Relaxed structures: amorphous SiO2/HfO2 with an oxide layer of 50% Pa and 50% Ta

Each slab has the added oxide between SiO2 below and HfO2 above. Learned potentials melted, quenched and relaxed it. DFT then relaxed only its middle, for up to 12 steps.

A slab (Hf24O116Pa4Si24Ta4), relaxed in r2SCAN:
172
Lattice="10.5 0 0 0 10.5 0 0 0 30" pbc="T T F"
O 1.223 1.496 5.435
O 0.797 4.043 5.427
O 8.543 4.627 5.403
O 10.306 6.548 5.426
O 3.434 2.932 5.719
O 5.775 4.204 5.664
O 0.224 9.252 5.763
Si 10.056 5 5.908
Si 1.808 2.898 6.043
Si 1.114 0.074 6.216
Si 7.151 4.893 6.227
O 6.842 6.506 6.26
O 2.092 7.518 6.256
Si 0.482 7.724 6.308
O 2.669 10.062 6.269
Si 4.738 3.371 6.622
O 4.549 8.046 6.566
Si 3.081 8.616 6.903
Si 5.918 7.465 7.197
O 5.706 2.26 7.392
O 10.038 4.964 7.539
O 0.391 0.531 7.584
O 1.788 3.089 7.681
O 7.397 4.171 7.674
O 6.677 8.809 7.678
O 8.363 1.619 7.769
O 4.088 4.281 7.818
O 0.072 7.45 7.883
Si 7.131 2.637 8.159
Si 9.507 0.617 8.391
O 1.87 5.605 8.543
O 5.611 6.534 8.489
O 2.691 8.867 8.469
O 8.942 9.605 8.496
Si 2.647 4.184 8.553
Si 0.286 5.98 8.564
Si 7.537 9.067 9.024
O 6.65 2.408 9.681
Si 6.627 6.383 9.817
O 6.674 10.229 9.79
O 7.568 7.727 9.886
O 9.881 0.868 9.954
O 10.246 6.094 10.044
O 2.717 3.664 10.061
O 7.711 5.237 10.099
Si 2.821 9.079 10.099
O 9.148 3.139 10.428
O 2.826 0.153 10.519
Si 6.442 1.096 10.62
O 4.201 8.468 10.718
O 1.635 8.373 10.992
Si 9.193 1.69 11.146
Ta 9.346 4.828 11.12
O 5.655 6.383 11.118
O 5.052 1.184 11.427
O 7.721 1.199 11.611
Si 2.228 3.734 11.601
Si 3.491 0.898 11.818
O 0.683 4.214 11.793
Si 5.114 7.727 11.828
O 2.665 2.259 12.171
O 3.128 4.886 12.315
Si 0.91 8.402 12.442
O 6.286 8.644 12.44
O 10.006 1.744 12.519
O 10.373 7.151 12.641
O 8.423 4.903 12.718
O 0.199 9.819 12.703
O 4.243 7.164 13.147
O 3.446 10.414 13.132
Si 4.057 5.513 13.455
Si 10.043 0.52 13.588
O 5.455 4.794 13.675
O 1.841 8.145 13.81
O 8.538 0.011 13.995
Pa 7.418 8.78 14.316
Hf 7.345 4.934 14.357
Hf 3.535 9.152 14.633
Pa 0.315 6.42 14.674
O 6.976 6.837 14.692
O 3.132 5.427 14.82
O 0.338 1.05 14.852
O 5.441 9.432 15.034
O 9.29 5.259 15.156
O 9.535 8.036 15.214
O 7.103 3.373 15.582
O 4.091 7.591 16.348
O 1.479 6.781 16.358
O 3.24 10.219 16.359
O 2.118 2.084 16.593
O 7.285 8.829 16.584
O 4.871 1.766 16.68
Ta 3.243 5.868 16.69
Hf 0.189 1.621 16.764
O 9.601 10.397 16.913
Si 3.38 1.232 17.01
O 9.918 3.376 17.113
O 4.783 4.689 17.113
Ta 6.332 2.929 17.203
Pa 9.308 8.537 17.498
O 2.107 4.601 17.611
Pa 5.42 8.965 17.565
O 8.995 6.583 17.73
O 7.551 1.763 17.916
O 7.148 4.548 18.157
Hf 9.163 4.62 18.382
O 3.335 1.058 18.659
O 6.152 7.188 18.689
O 0.669 8.466 18.71
O 0.525 0.942 18.759
O 3.549 6.287 18.836
O 3.68 8.974 18.897
O 6.542 10.088 18.921
Hf 5.373 5.091 19.113
O 5.666 2.867 19.253
O 0.245 5.603 19.324
Hf 1.931 9.951 19.346
Ta 2.055 4.874 19.484
Hf 7.043 1.298 19.901
O 9.112 3.255 19.868
O 8.847 8.512 19.874
O 3.801 4.096 20.065
O 1.542 3.228 20.203
Hf 10.439 1.937 20.436
Hf 3.708 2.103 20.424
Hf 0.001 7.345 20.447
Hf 7.096 7.638 20.527
Hf 3.758 7.664 20.551
O 1.931 8.654 20.848
O 1.988 0.821 20.92
O 8.787 0.783 20.868
O 5.301 0.987 20.93
O 5.497 6.028 20.897
O 2.002 6.156 20.955
O 8.772 6.257 20.95
O 5.421 8.613 20.971
O 0.113 2.025 22.58
O 3.619 2.022 22.575
O 7.124 2.022 22.575
O 0.122 7.277 22.589
O 3.629 7.277 22.581
O 7.123 7.275 22.584
O 3.623 4.748 22.766
O 7.122 4.747 22.775
O 0.12 4.751 22.778
O 0.118 9.997 22.781
O 3.619 9.996 22.774
O 7.123 9.994 22.777
Hf 1.869 0.614 23.064
Hf 5.371 0.61 23.058
Hf 8.869 0.614 23.065
Hf 1.873 5.867 23.065
Hf 5.373 5.866 23.063
Hf 8.87 5.867 23.071
Hf 0.119 3.279 24.165
Hf 3.621 3.279 24.157
Hf 7.12 3.274 24.162
Hf 0.12 8.53 24.174
Hf 3.622 8.528 24.168
Hf 7.121 8.527 24.171
O 1.869 1.987 24.532
O 5.372 1.983 24.527
O 8.867 1.984 24.538
O 1.879 7.235 24.539
O 5.372 7.232 24.541
O 8.87 7.234 24.546
O 1.874 4.427 24.587
O 5.368 4.425 24.588
O 8.868 4.426 24.595
O 1.87 9.678 24.595
O 5.37 9.676 24.591
O 8.868 9.678 24.599

A slab (Hf24O116Pa4Si24Ta4), relaxed in r2SCAN:
172
Lattice="10.5 0 0 0 10.5 0 0 0 30" pbc="T T F"
O 4.267 8.167 5.317
O 4.216 2.88 5.445
O 5.078 5.465 5.371
O 3.462 0.288 5.56
O 1.594 2.156 5.839
O 9.48 2.924 5.757
O 6.843 3.628 5.809
Si 5.203 6.975 5.996
O 1.657 8.867 5.956
Si 3.172 1.799 6.116
Si 5.261 3.991 6.071
O 6.788 7.422 6.099
Si 3.259 9.254 6.067
O 10.28 0.239 6.192
O 8.656 5.58 6.28
O 9.494 8.159 6.328
Si 0.085 1.847 6.388
Si 8.335 3.964 6.384
Si 0.212 9.227 6.679
Si 8.275 7.118 6.76
O 4.516 6.729 7.436
O 3.715 9.208 7.638
O 3.427 1.845 7.727
O 4.916 3.97 7.683
O 0.013 2.103 7.99
O 8.313 3.641 7.965
O 0.502 9.185 8.298
O 8.092 7.309 8.38
Si 3.869 7.798 8.435
Si 4.4 2.756 8.656
Si 9.313 2.744 8.858
O 2.362 7.375 8.863
O 5.733 1.923 9.051
O 8.503 1.377 9.187
Si 1.075 8.178 9.419
O 10.34 7.192 9.783
Si 8.777 7.655 9.787
O 4.652 7.857 9.85
O 3.633 3.49 9.927
O 8.571 9.242 9.937
O 9.981 3.396 10.126
Si 8.665 0.28 10.361
Si 6.311 1.885 10.61
O 1.449 9.068 10.714
O 7.063 3.326 10.9
O 8.06 6.876 10.982
O 10.123 0.488 11.053
O 7.262 0.649 11.112
Si 2.809 3.319 11.322
Si 4.518 8.131 11.434
O 2.444 1.768 11.498
O 1.449 4.234 11.485
O 5.057 1.723 11.611
Si 10.419 3.679 11.637
O 4.178 9.676 11.695
Si 0.612 9.926 11.818
O 5.931 7.824 12.115
O 9.164 4.581 12.155
Si 7.624 4.029 12.261
Si 7.219 6.904 12.351
O 3.462 7.246 12.358
O 10.047 8.972 12.584
O 6.793 5.36 12.664
O 10.403 2.489 12.754
O 3.637 3.642 12.752
Pa 3.709 0.758 12.913
O 1.665 10.397 12.956
O 7.543 2.861 13.391
O 7.993 7.607 13.585
O 8.291 0.383 13.65
Si 7.159 1.431 14.138
O 5.608 1.033 14.169
Ta 9.072 9.048 14.228
Si 3.066 3.883 14.266
O 2.501 5.425 14.323
Ta 3.524 7.292 14.274
O 3.409 9.132 14.463
O 1.904 2.752 14.588
Pa 10.114 2.27 14.8
O 5.252 6.767 14.761
O 10.406 0.027 15.028
O 10.14 4.345 14.985
O 10.354 7.918 15.141
O 4.116 3.463 15.453
O 7.686 1.925 15.66
Hf 0.787 5.837 15.739
O 2.219 7.396 15.741
Hf 1.44 9.394 15.745
O 7.816 9.438 15.692
O 6.682 4.71 15.872
O 2.381 0.683 16.146
Si 5.995 6.158 16.104
O 7.167 7.12 16.649
O 1.852 4.395 16.713
O 0.001 2.289 17.005
Pa 2.598 2.533 16.991
Pa 6.27 3.006 17.019
O 4.803 6.101 17.171
O 5.334 9.705 17.198
Ta 7.01 8.929 17.273
O 0.017 6.105 17.544
O 4.632 2.04 17.624
O 0.719 9.213 17.573
O 8.171 9.96 18.362
O 7.642 2.001 18.638
O 6.048 4.304 18.725
Hf 9.625 2.515 18.832
O 8.625 4.404 18.848
O 2.922 0.427 18.872
O 3.365 4.413 18.965
O 3.505 7.728 19.044
O 6.219 7.977 19.029
Hf 4.408 9.584 19.003
Hf 4.736 5.911 19.139
Hf 9.995 9.451 19.056
Ta 9.938 5.741 19.248
O 9.101 7.546 19.184
O 0.508 3.891 19.46
O 0.114 0.912 19.579
O 5.742 10.319 20.174
O 0.954 6.168 20.364
Hf 1.943 0.562 20.549
Hf 7.236 0.971 20.516
Hf 7.199 4.125 20.492
Hf 2.2 4.301 20.501
Hf 7.515 7.622 20.533
O 0.855 9.14 20.514
O 6.187 5.955 20.648
Hf 2.263 7.713 20.613
O 2.717 2.413 20.925
O 6.127 2.535 20.93
O 8.767 2.553 20.931
O 8.717 5.886 20.985
O 3.443 5.973 21.03
O 3.345 9.49 21.024
O 8.465 9.488 20.967
O 2.219 0.725 22.66
O 7.468 0.722 22.661
O 2.219 4.223 22.662
O 7.466 4.224 22.662
O 2.219 7.724 22.66
O 7.469 7.72 22.66
O 4.746 0.725 22.861
O 9.999 0.721 22.86
O 4.746 4.227 22.861
O 9.996 4.219 22.861
O 4.747 7.725 22.859
O 9.997 7.722 22.858
Hf 3.636 2.475 23.145
Hf 8.886 2.47 23.146
Hf 3.635 5.976 23.146
Hf 8.886 5.971 23.145
Hf 3.636 9.473 23.145
Hf 8.887 9.473 23.145
Hf 0.975 0.72 24.248
Hf 6.221 0.723 24.248
Hf 0.972 4.219 24.248
Hf 6.221 4.224 24.249
Hf 0.971 7.72 24.247
Hf 6.224 7.723 24.247
O 2.27 2.472 24.618
O 7.516 2.472 24.617
O 2.27 5.974 24.619
O 7.52 5.975 24.62
O 2.27 9.472 24.618
O 7.519 9.475 24.617
O 5.076 2.476 24.674
O 10.329 2.469 24.673
O 5.079 5.977 24.672
O 10.329 5.97 24.67
O 5.078 9.473 24.672
O 10.329 9.47 24.672

A slab (Hf24O116Pa4Si24Ta4), relaxed in r2SCAN:
172
Lattice="10.5 0 0 0 10.5 0 0 0 30" pbc="T T F"
O 6.141 0.869 5.427
O 4.824 8.987 5.548
O 5.346 5.989 5.605
O 8.602 1.873 5.714
O 6.362 3.542 5.654
O 3.577 0.885 6.048
Si 7.016 2.098 6.054
Si 4.957 0.007 6.155
O 0.947 1.643 6.188
O 10.083 3.88 6.177
O 9.335 6.486 6.238
Si 5.143 7.518 6.215
O 1.465 5.712 6.282
Si 9.977 2.309 6.523
Si 5.979 4.816 6.584
Si 10.425 5.354 6.733
O 6.708 7.78 6.695
O 1.809 9.721 6.84
Si 2.174 0.802 6.868
Si 7.979 6.825 7.114
O 3.753 7.246 7.078
O 7.331 5.355 7.303
Si 2.366 6.455 7.432
O 6.782 2.084 7.667
O 5.356 10.391 7.753
O 5.014 4.557 7.864
O 1.222 7.476 7.978
O 9.706 1.882 8.069
Si 1.21 9.049 8.187
O 10.347 5.186 8.349
O 8.545 7.534 8.433
Si 6.513 0.741 8.524
O 2.41 1.189 8.464
O 10.334 9.829 8.463
O 7.905 10.429 8.542
O 2.702 5.34 8.559
Si 9.359 0.531 8.904
Si 4.13 4.897 9.18
O 2.139 9.44 9.508
Si 2.405 0.495 9.91
O 6.038 1.414 9.932
O 4.104 3.453 9.946
Si 10.156 4.788 9.904
Si 8.908 7.28 10.003
O 4.66 6.12 10.091
O 8.847 5.665 10.286
O 0.003 7.697 10.298
O 10.091 3.274 10.424
O 9.248 0.873 10.472
O 3.742 0.842 10.706
Si 4.764 2.118 10.692
O 1.266 1.216 10.791
O 0.905 5.296 10.876
Si 10.343 1.835 11.148
O 2.547 7.334 11.238
O 8.134 8.035 11.191
Si 1.009 6.887 11.294
Si 4.081 6.815 11.447
O 5.085 8.013 11.841
O 5.018 2.65 12.184
O 4.019 5.676 12.583
O 10.16 10.02 12.618
O 10.293 2.123 12.758
O 8.697 4.527 12.842
O 0.304 6.906 12.759
O 5.99 10.363 12.81
O 7.484 2.108 13.081
Pa 9.149 8.428 13.113
Si 5.241 8.955 13.156
Hf 4.424 4.046 13.515
O 2.53 3.129 13.623
Pa 0.195 4.235 13.552
O 3.714 9.188 13.646
Si 6.874 0.789 13.821
Si 7.736 3.569 13.76
O 8.196 10.373 14.237
O 6.36 4.213 14.313
O 6.181 8.281 14.303
O 1.809 0.553 14.36
Hf 10.183 0.672 14.479
Si 2.238 2.088 14.859
O 8.893 3.297 14.896
O 8.69 7.287 14.858
O 0.184 9.163 14.879
O 0.496 5.415 15.004
O 6.074 1.27 15.129
O 0.713 2.569 15.225
Ta 2.613 9.348 15.192
O 3.993 4.571 15.374
O 2.175 7.553 15.369
O 3.362 1.818 15.933
Hf 7.142 8.061 16.048
O 4.094 9.664 16.235
O 9.501 0.936 16.429
Pa 0.259 7.352 16.366
Hf 5.427 4.612 16.638
Hf 4.981 0.919 16.808
O 6.295 6.534 16.863
O 8.935 8.792 16.858
O 1.638 9.549 17.012
O 7.41 4.203 17.12
O 6.691 9.959 17.083
Pa 9.289 3.37 17.168
O 9.866 5.669 17.246
O 5.185 2.818 17.64
Ta 8.416 10.474 17.724
O 1.833 6.268 17.924
O 0.365 2.941 18.244
O 8.094 1.816 18.438
O 4.699 5.389 18.449
O 0.264 7.989 18.662
O 4.686 0.655 18.841
O 8.2 7.022 18.77
Ta 1.508 9.419 18.864
Hf 6.784 5.633 19.115
O 1.043 0.602 19.326
Ta 2.839 5.452 19.255
Hf 10.172 5.991 19.313
O 3.046 3.503 19.394
O 8.711 4.452 19.431
O 8.88 9.842 19.393
Hf 4.772 2.535 19.729
O 3.113 9.055 19.698
O 6.307 3.865 20.021
O 1.042 4.706 20.006
Hf 1.264 2.522 20.168
O 6.27 9.216 20.163
Hf 8.001 2.683 20.349
Hf 8.012 8.243 20.36
Hf 4.631 10.024 20.582
O 3.011 6.487 20.699
O 6.59 6.68 20.738
O 3.125 1.461 20.806
O 6.311 1.464 20.794
O 9.87 2.034 20.788
O 9.698 7.024 20.87
O 1.15 2.936 22.436
O 4.644 2.939 22.434
O 8.152 2.936 22.433
O 1.149 8.185 22.431
O 4.644 8.188 22.431
O 8.151 8.186 22.429
O 1.153 0.409 22.626
O 4.652 0.413 22.625
O 8.153 0.411 22.627
O 1.154 5.658 22.627
O 4.651 5.662 22.626
O 8.153 5.66 22.621
Hf 2.901 1.53 22.919
Hf 6.403 1.528 22.917
Hf 9.904 1.527 22.919
Hf 2.902 6.779 22.917
Hf 6.404 6.778 22.912
Hf 9.904 6.777 22.914
Hf 1.153 4.192 24.02
Hf 4.652 4.195 24.017
Hf 8.154 4.194 24.014
Hf 1.152 9.441 24.016
Hf 4.651 9.444 24.015
Hf 8.153 9.44 24.014
O 2.903 0.094 24.445
O 6.402 0.092 24.444
O 9.903 0.09 24.445
O 2.901 2.903 24.391
O 6.401 2.903 24.385
O 9.903 2.9 24.389
O 2.904 5.345 24.447
O 6.405 5.343 24.441
O 9.901 5.343 24.443
O 9.901 8.149 24.383
O 2.899 8.152 24.387
O 6.402 8.152 24.38

A slab (Hf24O116Pa4Si24Ta4), relaxed in r2SCAN:
172
Lattice="10.5 0 0 0 10.5 0 0 0 30" pbc="T T F"
O 1.266 4.502 5.332
O 0.423 7.21 5.44
O 9.204 5.132 5.509
O 2.024 1.841 5.657
O 6.231 4.824 5.697
O 1.295 9.807 5.725
O 7.524 7.031 5.766
O 6.347 9.361 5.847
Si 0.225 5.643 5.896
O 9.134 9.117 5.88
O 3.734 3.728 6.041
Si 7.704 5.474 6.103
Si 2.143 3.384 6.161
Si 0.193 8.676 6.165
O 3.873 10.435 6.249
Si 7.675 8.526 6.327
Si 2.305 0.413 6.391
Si 4.957 4.532 6.725
Si 5.14 9.681 6.922
O 4.251 5.845 7.364
O 0.579 5.734 7.49
O 1.551 3.405 7.703
O 7.866 5.01 7.652
O 4.654 8.32 7.661
O 0.396 8.59 7.757
O 5.615 3.677 7.942
O 2.048 0.667 7.974
O 7.579 8.41 7.953
O 5.914 10.472 8.124
O 7.849 2.363 8.391
Si 7.139 3.821 8.471
Si 4.088 7.032 8.451
Si 1.022 4.642 8.615
O 2.556 7.418 8.801
Si 7.001 9.549 8.947
O 8.381 10.395 8.96
Si 1.189 8.236 9.105
O 10.248 3.939 9.344
O 5.312 6.663 9.53
Si 2.229 0.654 9.6
Si 8.167 1.329 9.632
O 1.919 5.104 9.847
O 1.729 9.62 9.89
O 6.992 4.461 9.959
O 0.061 7.633 10.097
O 1.405 1.932 10.184
O 8.014 6.872 10.248
O 3.686 1.02 10.332
Si 6.633 6.003 10.334
O 9.466 1.677 10.423
O 6.386 9.092 10.417
Si 0.071 2.805 10.464
O 3.8 3.692 10.786
O 7.166 0.905 10.867
Si 9.23 7.623 11.045
Si 2.811 4.908 11.195
Si 3.999 2.21 11.445
O 3.414 6.38 11.401
O 8.673 9.124 11.54
Si 7.254 9.936 11.579
O 10.456 3.476 11.893
O 6.138 6.058 11.868
O 5.445 2.313 12.146
O 9.649 6.85 12.376
Pa 4.779 7.587 12.442
O 2.143 4.514 12.631
O 2.99 2.042 12.711
O 3.521 9.223 12.796
O 7.884 2.364 13.039
O 6.475 9.831 13.002
Si 6.338 2.57 13.484
Si 2.351 3.209 13.63
Hf 9.532 3.211 13.603
O 3.566 6.952 14.063
O 6.263 7.375 14.051
O 1.124 8.311 14.13
O 0.974 2.557 14.225
O 6.245 4.044 14.185
Hf 10.307 6.815 14.223
O 9.109 4.986 14.306
O 5.936 1.391 14.546
Ta 2.784 9.057 14.572
Si 6.124 10.284 14.631
O 3.208 3.806 14.869
O 2.094 0.256 15.068
Pa 7.021 5.879 15.113
O 4.766 9.541 15.154
O 9.387 2.232 15.421
O 1.076 5.732 15.383
O 8.883 7.462 15.384
O 7.276 9.874 15.667
O 10.021 10.126 15.828
Ta 0.578 1.126 15.874
Pa 3.025 5.717 15.871
O 5.029 6.157 16.227
O 2.953 8.042 16.242
O 7.821 4.935 16.719
Hf 8.647 8.963 16.784
O 0.779 3.082 16.97
Hf 9.252 3.517 17.016
O 7.007 7.631 17.39
Pa 4.731 8.104 17.645
O 1.057 0.769 17.658
O 3.603 1.935 17.674
O 8.574 2.04 17.985
O 3.286 6.504 18.18
O 9.608 7.533 18.219
Ta 1.878 2.398 18.504
O 3.405 9.603 18.544
O 9.453 4.862 18.608
O 9.162 9.94 18.614
O 5.945 10.18 18.619
O 6.314 5.111 18.811
Hf 7.903 6.278 18.752
Ta 4.492 0.93 19.024
O 2.37 4.154 18.953
O 5.198 7.788 19.622
Hf 9.123 1.209 19.687
O 5.404 2.318 19.807
O 0.249 2.501 19.789
O 2.674 1.212 19.873
Hf 9.903 8.562 19.911
Hf 2.684 5.823 19.979
O 1.513 7.862 20.053
O 7.969 7.886 20.192
Hf 6.247 4.026 20.39
Hf 9.731 4.161 20.449
Hf 6.393 9.209 20.428
Hf 2.441 9.612 20.352
O 8.106 2.807 20.453
O 0.544 10.283 20.613
O 4.406 5.226 20.847
O 7.986 5.325 20.811
O 4.503 10.301 20.837
O 7.884 0.054 20.871
O 0.852 5.341 20.861
O 2.656 4.023 22.504
O 6.159 4.015 22.507
O 9.655 4.019 22.504
O 2.651 9.269 22.503
O 6.157 9.266 22.509
O 9.647 9.269 22.507
O 2.656 1.294 22.705
O 6.156 1.29 22.712
O 9.654 1.294 22.708
O 2.654 6.546 22.689
O 6.153 6.54 22.697
O 9.651 6.543 22.694
Hf 0.903 0.179 22.993
Hf 4.404 0.179 22.999
Hf 7.905 0.177 23
Hf 0.902 5.428 22.982
Hf 4.402 5.426 22.987
Hf 7.903 5.424 22.987
Hf 2.656 2.765 24.09
Hf 6.157 2.762 24.094
Hf 9.658 2.765 24.092
Hf 2.652 8.01 24.083
Hf 6.154 8.007 24.087
Hf 9.652 8.008 24.086
O 0.907 1.613 24.52
O 4.405 1.613 24.526
O 7.907 1.611 24.528
O 0.905 4.054 24.455
O 4.403 4.053 24.459
O 7.908 4.052 24.462
O 0.904 6.858 24.509
O 4.4 6.858 24.513
O 7.902 6.856 24.514
O 0.899 9.299 24.458
O 4.399 9.297 24.461
O 7.901 9.296 24.467

A slab (Hf24O116Pa4Si24Ta4), relaxed in r2SCAN:
172
Lattice="10.5 0 0 0 10.5 0 0 0 30" pbc="T T F"
O 4.432 2.27 5.273
O 1.666 3.479 5.389
O 6.175 0.134 5.558
O 9.395 3.806 5.617
O 7.003 2.709 5.69
O 8.606 9.774 5.941
Si 5.783 1.675 6
Si 3.135 2.977 6.006
O 7.207 5.324 6.233
O 6.801 7.912 6.215
Si 0.353 3.848 6.341
Si 7.929 3.869 6.343
O 0.163 8.031 6.264
Si 7.053 9.508 6.384
O 0.58 0.2 6.498
O 3.737 4.37 6.571
O 2.503 6.864 6.717
Si 10.016 9.482 6.681
O 2.725 1.775 7.011
O 0.433 5.36 6.958
Si 6.63 6.561 7.119
Si 0.928 6.899 7.17
Si 3.577 5.791 7.316
O 5.041 6.431 7.408
Si 1.262 1.297 7.501
O 0.365 2.667 7.488
O 5.627 1.62 7.634
O 8.175 3.65 7.93
O 6.676 9.743 7.957
O 9.646 9.429 8.249
O 7.392 6.573 8.564
Si 6.426 0.661 8.692
O 2.892 5.455 8.748
O 0.65 7.372 8.726
O 1.536 0.612 8.929
O 7.923 1.244 8.954
Si 8.172 2.795 9.278
Si 10.229 8.508 9.45
O 5.669 0.432 10.084
Si 7.82 6.768 10.121
O 8.985 7.864 10.222
O 9.406 3.156 10.3
Si 1.647 0.09 10.416
O 7.035 3.344 10.364
Si 2.881 5.427 10.383
O 0.588 9.372 10.539
O 3.191 10.1 10.48
O 6.466 7.28 10.846
O 2.308 3.975 10.862
O 8.377 5.496 10.99
O 4.382 5.647 10.995
O 1.979 6.644 10.988
Si 4.423 0.465 11.084
O 3.981 2.003 11.325
Si 8.289 3.898 11.297
O 1.455 1.379 11.399
Si 2.514 2.598 11.69
Si 5.434 6.541 11.826
Si 1.629 7.282 12.45
O 4.688 10.249 12.515
O 2.424 8.696 12.708
O 8.361 3.347 12.815
O 4.761 7.623 12.795
O 6.284 5.632 12.869
O 0.07 7.53 12.868
Si 3.951 8.963 13.163
O 2.445 2.887 13.275
O 8.049 9.743 13.391
O 1.953 6.131 13.56
O 8.623 5.442 14.235
Si 6.991 5.589 14.294
Hf 0.093 6.184 14.364
O 9.771 1.349 14.549
O 0.394 3.998 14.551
Si 1.871 3.246 14.717
O 4.04 9.107 14.775
Pa 8.814 3.126 14.941
O 6.434 4.245 15.027
Pa 8.664 10.062 15.064
O 6.855 6.854 15.329
O 2.874 4.264 15.493
O 9.309 7.833 15.601
O 1.788 1.924 15.681
O 7.619 1.617 15.9
O 6.582 9.791 15.875
O 4.422 6.139 15.967
O 0.853 6.302 16.142
O 4.817 2.222 16.238
Pa 5.14 8.128 16.246
Ta 4.765 4.081 16.329
O 8.823 5.035 16.891
Ta 8.385 6.859 16.892
O 9.964 2.798 16.99
Hf 2.531 5.964 17.015
Hf 6.11 0.923 17.104
O 10.097 10.215 17.221
Hf 0.806 1.378 17.257
O 3.082 7.928 17.268
O 6.272 4.338 17.57
O 6.902 7.772 17.748
O 3.747 4.507 17.844
O 4.9 9.827 17.795
O 9.469 7.214 18.411
O 7.371 0.303 18.601
O 1.278 5.457 18.683
Pa 9.989 4.26 18.774
O 1.796 0.185 18.886
O 5.505 2.176 18.884
O 1.052 2.647 18.876
Hf 3.125 9.041 19.01
Hf 10.15 9.158 19.002
O 8.287 2.79 19.136
O 4.742 7.595 19.19
O 1.337 8.091 19.19
Ta 6.607 3.837 19.31
O 7.932 5.294 19.466
Hf 6.337 9.201 19.495
O 8.296 8.784 19.823
O 4.379 10.114 20.183
O 10.03 0.246 20.276
O 5.548 4.987 20.378
Hf 8.248 1.246 20.535
Hf 1.205 1.543 20.547
O 10.117 5.436 20.628
Hf 1.319 6.556 20.565
Hf 8.485 6.903 20.602
Hf 4.907 1.414 20.678
O 3.025 5.482 20.8
Ta 4.565 6.529 20.751
O 6.641 0.119 21.013
O 3.075 2.251 21.04
O 6.63 2.694 21.108
O 10.092 2.651 21.082
O 6.479 7.627 21.071
O 10.209 7.923 21.12
O 3.052 7.99 21.069
O 1.334 1.461 22.742
O 4.835 1.465 22.742
O 8.342 1.461 22.743
O 1.333 6.711 22.743
O 4.832 6.714 22.741
O 8.341 6.712 22.743
O 1.333 3.989 22.939
O 4.83 3.992 22.935
O 8.331 3.99 22.94
O 1.33 9.239 22.942
O 4.83 9.241 22.939
O 8.327 9.238 22.941
Hf 3.081 2.878 23.226
Hf 6.58 2.88 23.227
Hf 10.082 2.876 23.226
Hf 3.079 8.129 23.228
Hf 6.578 8.128 23.229
Hf 10.079 8.126 23.229
Hf 1.331 0.214 24.328
Hf 4.831 0.214 24.327
Hf 8.331 0.213 24.328
Hf 1.333 5.463 24.327
Hf 4.831 5.464 24.326
Hf 8.334 5.463 24.327
O 3.08 1.509 24.699
O 6.583 1.508 24.697
O 10.083 1.506 24.7
O 10.082 4.317 24.75
O 3.081 6.759 24.7
O 6.582 6.757 24.698
O 10.083 6.758 24.702
O 3.083 4.317 24.752
O 6.579 4.318 24.752
O 3.081 9.569 24.753
O 6.577 9.567 24.755
O 10.078 9.566 24.752
